Relaxed structures from a DFT study of interstitial Cu at the Σ7 (321)[-111] symmetric tilt grain boundary in diamond-cubic Si

They can include metastable forms and reference structures, such as a clean host or a free molecule. Learned potentials proposed many of the starting structures, and made any amorphous part.

A periodic cell (CuSi252, charge +1), relaxed in r2SCAN:
253
Lattice="12.5729 -5.8805 0 3.1432 11.7609 0 0 0 30.6674" pbc="T T T"
Si 6.676 -1.772 0.153
Si 3.534 4.11 0.152
Si 12.962 4.11 0.151
Si 5.877 0.253 0.948
Si 2.733 6.134 0.947
Si 12.161 6.133 0.95
Si 3.557 0.43 1.088
Si 12.986 0.429 1.085
Si 9.841 6.31 1.087
Si 13.008 -3.328 1.218
Si 9.862 2.547 1.225
Si 6.723 8.428 1.224
Si 2.77 2.526 1.678
Si 12.198 2.524 1.674
Si 9.058 8.406 1.681
Si 9.787 -1.374 2.033
Si 6.646 4.507 2.033
Si 3.505 10.388 2.029
Si 12.118 -1.38 2.2
Si 8.978 4.5 2.202
Si 5.836 10.38 2.202
Si 12.248 -5.074 2.712
Si 9.107 0.804 2.726
Si 5.968 6.686 2.726
Si 6.782 0.821 2.985
Si 3.643 6.704 2.982
Si 13.068 6.705 2.986
Si 9.039 -2.963 3.612
Si 5.9 2.917 3.609
Si 2.748 8.796 3.6
Si 6.692 -2.932 3.805
Si 3.554 2.949 3.801
Si 12.978 2.946 3.796
Si 3.553 -0.887 4.362
Si 12.98 -0.883 4.361
Si 5.924 -0.825 4.44
Si 9.836 4.996 4.365
Si 12.208 5.049 4.429
Si 2.777 5.057 4.43
Si 9.855 1.217 4.991
Si 0.449 1.264 4.957
Si 6.717 7.101 4.99
Si 12.195 1.208 5.138
Si 2.783 1.206 5.151
Si 9.057 7.088 5.151
Si 12.211 -2.561 5.804
Si 9.851 -2.532 5.78
Si 6.706 3.345 5.781
Si 9.066 3.302 5.79
Si 3.577 9.229 5.763
Si 5.94 9.187 5.804
Si 9.064 -0.439 6.513
Si 5.936 5.443 6.513
Si 15.375 5.484 6.469
Si 6.706 -0.414 6.599
Si 3.579 5.425 6.588
Si 12.983 5.473 6.59
Si 9.06 -4.178 7.281
Si 3.562 1.639 7.327
Si 12.975 1.626 7.318
Si 5.919 1.695 7.276
Si 2.784 7.536 7.251
Si 9.847 7.522 7.323
Si 12.998 -2.153 7.99
Si 5.932 -2.116 8.026
Si 9.796 3.731 7.991
Si 2.778 3.755 8.036
Si 12.147 3.759 8.026
Si 6.721 9.607 7.987
Cu 14.584 3.842 8.087
Si 0.435 -0.031 8.738
Si 9.847 -0.045 8.726
Si 6.7 5.836 8.731
Si 2.797 -0.072 8.756
Si 12.208 -0.07 8.766
Si 9.062 5.832 8.763
Si 9.842 -3.752 9.448
Si 12.196 -3.822 9.439
Si 9.056 2.043 9.444
Si 6.697 2.121 9.448
Si 5.928 7.938 9.432
Si 3.567 7.999 9.462
Si 6.701 -1.681 10.208
Si 3.561 4.2 10.21
Si 12.983 4.2 10.223
Si 9.051 -1.681 10.259
Si 5.91 4.195 10.259
Si 2.796 10.087 10.338
Si 13.007 0.349 10.94
Si 3.583 0.36 10.936
Si 5.941 0.459 10.91
Si 9.867 6.235 10.939
Si 2.788 6.336 10.916
Si 12.226 6.35 10.908
Si 12.983 -3.426 11.61
Si 12.209 2.448 11.595
Si 2.78 2.461 11.591
Si 9.837 2.459 11.611
Si 6.696 8.334 11.61
Si 9.068 8.341 11.59
Si 12.157 -1.348 12.355
Si 9.017 4.538 12.355
Si 5.893 10.419 12.356
Si 9.832 -1.271 12.489
Si 6.691 4.609 12.488
Si 3.577 10.506 12.562
Si 6.733 0.924 13.088
Si 3.593 6.804 13.09
Si 13.015 6.803 13.091
Si 12.23 -5.008 13.193
Si 9.092 0.857 13.18
Si 5.95 6.735 13.18
Si 6.85 -3.003 13.689
Si 3.71 2.878 13.689
Si 13.14 2.882 13.69
Si 9.133 -2.904 14.064
Si 5.993 2.975 14.064
Si 2.848 8.845 14.087
Si 5.911 -0.945 14.186
Si 2.765 4.934 14.182
Si 12.191 4.934 14.185
Si 3.643 -1.66 14.471
Si 13.068 -1.652 14.464
Si 9.922 4.223 14.466
Si 13.017 -3.952 15.182
Si 9.871 1.92 15.173
Si 6.729 7.798 15.174
Si 2.753 1.774 15.494
Si 12.18 1.774 15.494
Si 9.038 7.652 15.495
Si 3.55 -0.25 16.295
Si 12.98 -0.249 16.293
Si 9.836 5.628 16.294
Si 5.872 -0.426 16.428
Si 2.729 5.454 16.425
Si 12.159 5.454 16.428
Si 8.99 -2.545 16.573
Si 5.848 3.335 16.573
Si 2.701 9.212 16.588
Si 6.653 -2.524 17.024
Si 3.512 3.358 17.023
Si 12.937 3.357 17.026
Si 12.209 -4.504 17.383
Si 9.067 1.375 17.379
Si 5.924 7.255 17.38
Si 9.877 -4.498 17.547
Si 6.735 1.382 17.547
Si 3.593 7.258 17.552
Si 9.748 -0.802 18.072
Si 6.605 5.078 18.072
Si 3.463 10.96 18.076
Si 2.644 -0.821 18.33
Si 12.073 -0.82 18.328
Si 8.93 5.059 18.329
Si 12.959 -2.913 18.957
Si 9.814 2.966 18.956
Si 6.672 8.846 18.956
Si 2.732 2.934 19.148
Si 12.16 2.933 19.15
Si 9.019 8.814 19.148
Si 5.874 0.887 19.708
Si 2.73 6.766 19.711
Si 12.16 6.768 19.709
Si 3.504 0.827 19.78
Si 12.933 0.826 19.78
Si 9.79 6.707 19.78
Si 8.996 -1.221 20.335
Si 5.853 4.659 20.335
Si 15.282 4.66 20.337
Si 6.657 -1.204 20.491
Si 3.514 4.675 20.492
Si 12.943 4.677 20.491
Si 9.784 -3.304 21.14
Si 12.144 -3.348 21.124
Si 9.001 2.531 21.124
Si 6.641 2.576 21.141
Si 5.858 8.412 21.124
Si 3.498 8.457 21.141
Si 9.791 0.439 21.85
Si 6.648 6.32 21.85
Si 0.361 0.44 21.85
Si 2.72 0.415 21.939
Si 12.149 0.415 21.939
Si 9.006 6.295 21.939
Si 12.94 -1.694 22.61
Si 9.796 4.186 22.609
Si 6.653 10.067 22.61
Si 5.865 -1.642 22.663
Si 2.722 4.238 22.664
Si 12.152 4.239 22.663
Si 9 -3.729 23.326
Si 5.857 2.151 23.326
Si 2.714 8.031 23.326
Si 3.504 2.117 23.36
Si 12.933 2.118 23.359
Si 9.79 7.998 23.359
Si 9.005 0.044 24.062
Si 6.645 0.064 24.088
Si 3.502 5.945 24.088
Si 5.862 5.925 24.062
Si 12.931 5.945 24.088
Si 15.292 5.925 24.062
Si 9.794 -2.051 24.765
Si 12.152 -2.121 24.779
Si 6.651 3.83 24.764
Si 9.009 3.759 24.779
Si 5.866 9.64 24.779
Si 3.508 9.711 24.764
Si 2.724 1.682 25.539
Si 12.154 1.683 25.538
Si 9.011 7.563 25.539
Si 12.948 -4.193 25.584
Si 9.805 1.688 25.584
Si 6.662 7.568 25.584
Si 3.488 -0.458 26.237
Si 12.917 -0.457 26.235
Si 9.774 5.423 26.236
Si 5.845 -0.356 26.265
Si 2.702 5.525 26.264
Si 12.132 5.525 26.264
Si 6.649 -2.458 26.917
Si 9.019 -2.456 26.937
Si 3.507 3.423 26.916
Si 5.877 3.425 26.937
Si 12.936 3.423 26.916
Si 2.733 9.306 26.937
Si 9.839 -4.537 27.679
Si 6.696 1.344 27.678
Si 3.553 7.225 27.677
Si 12.164 -4.609 27.812
Si 9.021 1.271 27.813
Si 5.878 7.152 27.813
Si 2.695 -0.92 28.416
Si 12.124 -0.919 28.413
Si 8.981 4.96 28.415
Si 9.766 -0.853 28.505
Si 6.624 5.027 28.504
Si 3.481 10.908 28.503
Si 2.577 3.005 29.013
Si 12.005 3.004 29.013
Si 8.863 8.884 29.014
Si 12.867 -2.971 29.38
Si 9.722 2.907 29.384
Si 6.58 8.788 29.385
Si 3.521 0.949 29.512
Si 12.95 0.949 29.51
Si 9.807 6.828 29.512
Si 5.792 1.659 29.789
Si 2.648 7.539 29.787
Si 12.078 7.54 29.79
Si 8.984 -1.918 30.495
Si 5.843 3.963 30.495
Si 2.697 9.844 30.493

A periodic cell (CuSi252, charge +1), relaxed in r2SCAN:
253
Lattice="12.5729 -5.8805 0 3.1432 11.7609 0 0 0 30.6674" pbc="T T T"
Si 8.59 -0.342 0.275
Si 5.447 5.538 0.275
Si 14.876 5.539 0.273
Si 6.282 -0.195 0.599
Si 3.139 5.685 0.599
Si 12.568 5.685 0.598
Si 5.483 1.83 1.395
Si 2.34 7.71 1.396
Si 11.769 7.71 1.396
Si 3.162 2.006 1.532
Si 12.592 2.006 1.534
Si 9.448 7.887 1.534
Si 12.615 -1.756 1.673
Si 9.471 4.125 1.672
Si 6.329 10.006 1.675
Si 5.521 -1.778 2.128
Si 2.377 4.102 2.126
Si 11.806 4.102 2.126
Si 12.538 -5.676 2.477
Si 9.395 0.203 2.48
Si 6.252 6.083 2.479
Si 2.297 0.198 2.649
Si 11.726 0.196 2.649
Si 8.583 6.077 2.648
Si 11.857 -3.499 3.172
Si 8.714 2.382 3.171
Si 5.571 8.26 3.172
Si 9.532 -3.481 3.431
Si 6.389 2.4 3.43
Si 3.246 8.28 3.432
Si 8.647 -1.387 4.057
Si 5.504 4.493 4.057
Si 14.931 4.494 4.051
Si 3.158 4.525 4.249
Si 12.585 4.526 4.249
Si 6.3 -1.354 4.252
Si 3.159 0.693 4.81
Si 12.589 0.692 4.81
Si 9.445 6.572 4.809
Si 5.529 0.754 4.882
Si 2.386 6.631 4.883
Si 11.814 6.633 4.882
Si 12.609 -3.08 5.436
Si 9.464 2.801 5.434
Si 6.323 8.677 5.435
Si 2.375 2.785 5.594
Si 11.803 2.783 5.591
Si 8.663 8.662 5.593
Si 2.389 -1.001 6.235
Si 9.459 -0.953 6.226
Si 11.82 -0.997 6.241
Si 6.319 4.927 6.225
Si 8.679 4.884 6.243
Si 3.173 10.812 6.217
Si 8.67 1.141 6.949
Si 11.811 -4.74 6.95
Si 6.311 1.166 7.041
Si 3.173 7.042 7.042
Si 5.531 7.018 6.955
Si 12.597 7.043 7.041
Si 8.666 -2.608 7.712
Si 5.525 3.277 7.715
Si 14.946 3.273 7.693
Si 6.309 -2.662 7.765
Si 3.17 3.224 7.766
Si 12.592 3.224 7.763
Si 3.173 -0.579 8.418
Si 12.604 -0.571 8.428
Si 9.46 5.309 8.429
Si 5.525 -0.54 8.456
Si 2.381 5.344 8.468
Si 11.814 5.343 8.466
Si 12.596 -4.345 9.163
Si 2.383 1.507 9.175
Si 9.451 1.539 9.162
Si 11.813 1.513 9.184
Si 6.316 7.412 9.169
Si 8.678 7.395 9.197
Si 3.177 9.611 9.845
Si 9.451 -2.187 9.883
Si 11.811 -2.248 9.864
Si 8.669 3.634 9.874
Si 6.309 3.702 9.886
Si 5.534 9.508 9.871
Si 6.297 -0.108 10.635
Si 3.187 5.777 10.643
Si 12.593 5.775 10.646
Si 8.641 -0.113 10.667
Si 5.536 5.777 10.715
Si 14.941 5.78 10.696
Si 8.693 -3.845 11.349
Si 3.202 1.876 11.347
Si 5.557 2.036 11.346
Si 2.433 7.989 11.35
Si 12.58 1.958 11.366
Si 9.477 7.814 11.373
Si 12.567 -1.873 12.05
Si 5.535 -1.845 12.027
Si 2.436 3.972 12.037
Si 9.442 4.036 12.048
Si 6.31 9.911 12.044
Si 11.812 4.055 12.053
Cu 13.969 0.221 12.445
Si 2.338 0.221 12.8
Si 11.646 0.213 12.819
Si 8.635 6.118 12.796
Si 12.587 -5.578 12.926
Si 9.34 0.301 12.915
Si 6.311 6.184 12.943
Si 9.484 -3.382 13.529
Si 6.336 2.495 13.531
Si 3.237 8.411 13.545
Si 11.844 -3.459 13.641
Si 8.689 2.446 13.622
Si 5.589 8.316 13.626
Si 6.45 -1.433 14.132
Si 3.357 4.415 14.15
Si 12.755 4.457 14.143
Si 8.731 -1.341 14.515
Si 5.633 4.547 14.525
Si 15.036 4.565 14.523
Si 5.517 0.627 14.632
Si 2.437 6.496 14.631
Si 11.806 6.512 14.633
Si 3.248 -0.083 14.909
Si 12.647 -0.093 14.905
Si 9.535 5.799 14.908
Si 12.631 -2.393 15.624
Si 9.475 3.495 15.619
Si 6.343 9.378 15.623
Si 5.505 -2.536 15.944
Si 11.783 3.354 15.94
Si 2.365 3.338 15.951
Si 3.158 1.311 16.745
Si 12.572 1.325 16.729
Si 9.443 7.199 16.74
Si 5.48 1.145 16.874
Si 2.311 7.018 16.877
Si 11.765 7.028 16.875
Si 8.594 -0.972 17.023
Si 5.463 4.91 17.027
Si 14.881 4.916 17.024
Si 6.26 -0.951 17.473
Si 3.124 4.927 17.469
Si 12.545 4.932 17.475
Si 11.816 -2.931 17.829
Si 8.673 2.95 17.825
Si 5.53 8.827 17.822
Si 9.484 -2.925 17.994
Si 6.341 2.952 17.997
Si 3.196 8.835 17.979
Si 12.498 -5.108 18.524
Si 9.35 0.772 18.519
Si 6.214 6.653 18.524
Si 2.249 0.75 18.78
Si 11.675 0.751 18.77
Si 8.539 6.633 18.776
Si 3.132 -1.345 19.403
Si 12.564 -1.339 19.402
Si 9.42 4.539 19.404
Si 5.479 -1.375 19.595
Si 2.338 4.511 19.594
Si 11.766 4.508 19.598
Si 2.334 8.337 20.146
Si 8.623 -3.419 20.156
Si 3.11 2.401 20.226
Si 12.538 2.399 20.222
Si 5.479 2.46 20.158
Si 9.397 8.28 20.228
Si 8.6 0.352 20.782
Si 5.459 6.233 20.785
Si 14.886 6.234 20.784
Si 6.26 0.368 20.939
Si 3.12 6.251 20.939
Si 12.548 6.25 20.94
Si 11.75 -1.775 21.571
Si 9.389 -1.731 21.588
Si 6.246 4.149 21.589
Si 8.606 4.105 21.572
Si 3.103 10.028 21.581
Si 5.463 9.984 21.571
Si 12.539 -3.867 22.298
Si 9.395 2.012 22.297
Si 6.254 7.893 22.299
Si 2.325 1.99 22.385
Si 11.754 1.986 22.383
Si 8.612 7.869 22.387
Si 3.115 -0.12 23.055
Si 5.47 -0.069 23.11
Si 12.545 -0.121 23.057
Si 2.327 5.813 23.11
Si 9.401 5.759 23.058
Si 11.757 5.812 23.111
Si 6.252 -2.189 23.808
Si 8.606 -2.156 23.774
Si 3.109 3.692 23.807
Si 5.462 3.725 23.774
Si 12.538 3.69 23.804
Si 14.892 3.723 23.768
Si 11.754 -4.263 24.509
Si 9.393 -4.243 24.536
Si 6.25 1.637 24.535
Si 8.611 1.617 24.509
Si 3.107 7.518 24.535
Si 5.468 7.498 24.511
Si 2.328 -0.547 25.225
Si 9.399 -0.477 25.213
Si 11.758 -0.548 25.227
Si 8.614 5.333 25.227
Si 6.256 5.404 25.213
Si 3.113 11.283 25.208
Si 12.553 -2.619 26.032
Si 2.329 3.256 25.986
Si 9.41 3.261 26.032
Si 11.759 3.255 25.984
Si 6.267 9.143 26.032
Si 8.616 9.137 25.987
Si 3.092 1.116 26.683
Si 12.522 1.116 26.684
Si 5.45 1.218 26.712
Si 9.379 6.996 26.684
Si 2.307 7.099 26.712
Si 11.737 7.099 26.712
Si 6.254 -0.883 27.364
Si 8.624 -0.882 27.385
Si 3.111 4.997 27.363
Si 5.481 4.999 27.385
Si 12.541 4.996 27.362
Si 14.911 4.998 27.382
Si 9.445 -2.962 28.126
Si 6.302 2.918 28.125
Si 3.159 8.799 28.125
Si 11.77 -3.035 28.261
Si 8.627 2.845 28.261
Si 5.484 8.727 28.261
Si 12.515 -5.16 28.949
Si 2.3 0.654 28.862
Si 11.73 0.654 28.863
Si 8.587 6.534 28.863
Si 9.372 0.721 28.952
Si 6.229 6.602 28.951
Si 5.325 -1.302 29.462
Si 2.181 4.579 29.461
Si 11.611 4.578 29.46
Si 3.042 -1.398 29.834
Si 12.471 -1.399 29.833
Si 9.328 4.481 29.832
Si 3.126 2.524 29.956
Si 12.556 2.523 29.958
Si 9.413 8.404 29.958
Si 8.54 -2.646 30.236
Si 5.396 3.235 30.235
Si 14.827 3.235 30.236

A periodic cell (CuSi252, charge +1), relaxed in r2SCAN:
253
Lattice="12.5729 -5.8805 0 3.1432 11.7609 0 0 0 30.6674" pbc="T T T"
Si 6.677 -1.766 0.162
Si 3.534 4.114 0.161
Si 12.963 4.114 0.163
Si 5.877 0.258 0.956
Si 2.734 6.137 0.957
Si 12.162 6.138 0.956
Si 3.556 0.432 1.093
Si 12.986 0.433 1.098
Si 9.841 6.314 1.093
Si 13.009 -3.327 1.233
Si 9.866 2.551 1.235
Si 6.723 8.431 1.233
Si 2.772 2.528 1.686
Si 12.202 2.529 1.69
Si 9.058 8.409 1.688
Si 9.79 -1.371 2.043
Si 6.646 4.509 2.041
Si 3.503 10.39 2.039
Si 12.121 -1.378 2.213
Si 8.978 4.503 2.209
Si 5.835 10.382 2.208
Si 12.25 -5.073 2.726
Si 9.109 0.806 2.733
Si 5.966 6.686 2.733
Si 6.784 0.824 2.991
Si 3.641 6.704 2.991
Si 13.07 6.705 2.99
Si 9.042 -2.964 3.618
Si 5.898 2.917 3.616
Si 2.755 8.797 3.613
Si 6.695 -2.932 3.812
Si 3.552 2.947 3.808
Si 12.982 2.949 3.813
Si 3.555 -0.887 4.367
Si 12.983 -0.887 4.375
Si 5.924 -0.824 4.442
Si 9.839 4.995 4.369
Si 2.78 5.053 4.439
Si 12.208 5.056 4.44
Si 0.431 1.225 4.983
Si 9.86 1.221 4.996
Si 6.719 7.101 4.995
Si 2.77 1.202 5.147
Si 12.198 1.203 5.154
Si 9.058 7.086 5.154
Si 12.215 -2.579 5.806
Si 9.856 -2.532 5.785
Si 6.711 3.348 5.783
Si 9.07 3.304 5.799
Si 3.571 9.229 5.779
Si 5.931 9.184 5.8
Si 9.067 -0.44 6.511
Si 5.924 5.44 6.51
Si 15.35 5.444 6.488
Si 6.709 -0.416 6.6
Si 3.566 5.459 6.596
Si 12.992 5.466 6.598
Si 9.062 -4.186 7.272
Si 3.564 1.635 7.316
Si 12.99 1.636 7.327
Si 5.918 1.693 7.27
Si 9.849 7.521 7.326
Si 2.772 7.569 7.257
Si 13.001 -2.158 7.995
Si 5.927 -2.118 8.022
Si 9.849 3.727 7.984
Si 2.782 3.753 8.015
Si 12.201 3.759 8.011
Si 6.716 9.606 7.984
Si 2.787 -0.068 8.745
Si 0.425 -0.035 8.69
Si 9.85 -0.049 8.724
Si 6.708 5.832 8.723
Si 12.211 -0.072 8.754
Si 9.069 5.815 8.752
Si 9.849 -3.762 9.443
Si 12.207 -3.84 9.439
Si 9.061 2.046 9.424
Si 6.705 2.118 9.439
Si 5.923 7.928 9.425
Si 3.565 7.985 9.424
Si 6.707 -1.685 10.201
Si 3.566 4.179 10.192
Si 12.963 4.187 10.194
Si 2.733 10.066 10.156
Si 9.055 -1.69 10.252
Si 5.916 4.189 10.251
Si 13.011 0.331 10.935
Si 3.597 0.354 10.918
Si 5.953 0.457 10.904
Si 9.865 6.232 10.93
Si 2.794 6.316 10.872
Si 12.222 6.335 10.895
Si 13.005 -3.443 11.615
Si 2.797 2.448 11.593
Si 9.826 2.444 11.6
Si 12.192 2.436 11.571
Si 6.704 8.327 11.597
Si 9.072 8.338 11.583
Si 9.027 4.529 12.347
Si 5.891 10.415 12.325
Si 3.562 10.469 12.35
Si 12.156 -1.371 12.363
Si 9.83 -1.277 12.484
Si 6.703 4.599 12.481
Si 3.631 6.724 13.036
Si 6.732 0.921 13.09
Si 12.986 6.805 13.083
Si 12.202 -5.059 13.167
Si 9.094 0.85 13.184
Si 5.981 6.728 13.176
Si 6.835 -2.991 13.687
Si 3.72 2.864 13.693
Si 13.095 2.878 13.675
Si 2.814 8.779 13.851
Si 9.121 -2.896 14.067
Si 6.002 2.976 14.067
Si 5.88 -0.936 14.188
Si 2.76 4.912 14.19
Si 12.184 4.94 14.189
Si 13.064 -1.684 14.47
Si 3.595 -1.648 14.47
Si 9.918 4.221 14.467
Cu 3.427 10.819 14.846
Si 13.028 -4.019 15.23
Si 9.877 1.918 15.178
Si 6.724 7.809 15.176
Si 2.774 1.783 15.52
Si 12.191 1.766 15.505
Si 9.033 7.666 15.496
Si 12.986 -0.266 16.301
Si 3.547 -0.248 16.318
Si 9.824 5.637 16.289
Si 5.87 -0.428 16.435
Si 2.736 5.485 16.42
Si 12.146 5.472 16.428
Si 8.991 -2.535 16.579
Si 5.854 3.347 16.576
Si 2.707 9.338 16.637
Si 6.656 -2.521 17.033
Si 3.52 3.39 17.038
Si 12.936 3.382 17.024
Si 12.202 -4.478 17.441
Si 9.066 1.386 17.384
Si 5.93 7.275 17.382
Si 3.599 7.316 17.518
Si 9.87 -4.488 17.562
Si 6.731 1.388 17.551
Si 9.747 -0.79 18.081
Si 6.603 5.093 18.079
Si 3.468 11.02 18.186
Si 12.073 -0.795 18.344
Si 8.93 5.077 18.333
Si 2.652 -0.801 18.362
Si 12.961 -2.876 18.989
Si 9.814 2.982 18.959
Si 6.674 8.859 18.97
Si 2.737 2.959 19.16
Si 12.164 2.959 19.155
Si 9.021 8.829 19.159
Si 5.881 0.904 19.719
Si 2.733 6.806 19.693
Si 12.156 6.786 19.725
Si 3.514 0.854 19.8
Si 12.937 0.854 19.788
Si 9.787 6.72 19.792
Si 8.997 -1.205 20.346
Si 5.855 4.678 20.344
Si 15.274 4.683 20.413
Si 6.658 -1.189 20.502
Si 3.516 4.71 20.491
Si 12.935 4.697 20.512
Si 12.144 -3.326 21.15
Si 9.006 2.55 21.131
Si 6.645 2.595 21.15
Si 5.861 8.427 21.138
Si 9.784 -3.286 21.155
Si 3.501 8.468 21.16
Si 12.152 0.436 21.948
Si 0.366 0.472 21.894
Si 9.793 0.457 21.859
Si 6.649 6.334 21.863
Si 2.725 0.434 21.956
Si 9.006 6.309 21.951
Si 12.942 -1.671 22.627
Si 9.794 4.2 22.624
Si 6.656 10.083 22.622
Si 5.868 -1.627 22.674
Si 2.724 4.263 22.666
Si 12.147 4.253 22.682
Si 9 -3.715 23.34
Si 5.861 2.167 23.335
Si 2.714 8.042 23.343
Si 3.507 2.141 23.369
Si 12.934 2.133 23.374
Si 9.79 8.012 23.371
Si 6.647 0.079 24.098
Si 9.008 0.059 24.071
Si 5.863 5.937 24.075
Si 15.292 5.943 24.094
Si 3.503 5.957 24.104
Si 12.931 5.96 24.104
Si 12.154 -2.105 24.795
Si 9.796 -2.035 24.777
Si 6.652 3.843 24.777
Si 9.009 3.771 24.792
Si 3.51 9.724 24.778
Si 5.868 9.652 24.79
Si 2.726 1.698 25.548
Si 12.95 -4.174 25.607
Si 9.805 1.699 25.597
Si 12.154 1.694 25.552
Si 6.663 7.58 25.596
Si 9.011 7.574 25.55
Si 3.489 -0.444 26.245
Si 9.774 5.434 26.249
Si 12.918 -0.444 26.252
Si 5.847 -0.345 26.274
Si 2.702 5.534 26.279
Si 12.131 5.536 26.279
Si 6.65 -2.446 26.927
Si 9.02 -2.445 26.948
Si 3.508 3.434 26.93
Si 5.877 3.435 26.948
Si 12.937 3.434 26.929
Si 2.734 9.314 26.949
Si 9.84 -4.525 27.689
Si 6.697 1.354 27.688
Si 3.554 7.234 27.689
Si 12.165 -4.599 27.831
Si 9.022 1.28 27.825
Si 5.879 7.16 27.824
Si 2.696 -0.913 28.423
Si 12.124 -0.913 28.428
Si 8.982 4.967 28.426
Si 9.767 -0.845 28.517
Si 6.624 5.035 28.515
Si 3.482 10.916 28.515
Si 2.576 3.01 29.024
Si 12.006 3.01 29.025
Si 8.863 8.892 29.023
Si 12.866 -2.964 29.399
Si 9.723 2.914 29.396
Si 6.581 8.795 29.394
Si 3.522 0.955 29.519
Si 12.951 0.955 29.523
Si 9.808 6.836 29.519
Si 5.791 1.665 29.798
Si 2.648 7.545 29.799
Si 12.077 7.546 29.798
Si 8.985 -1.912 30.506
Si 5.842 3.968 30.505
Si 2.699 9.848 30.504
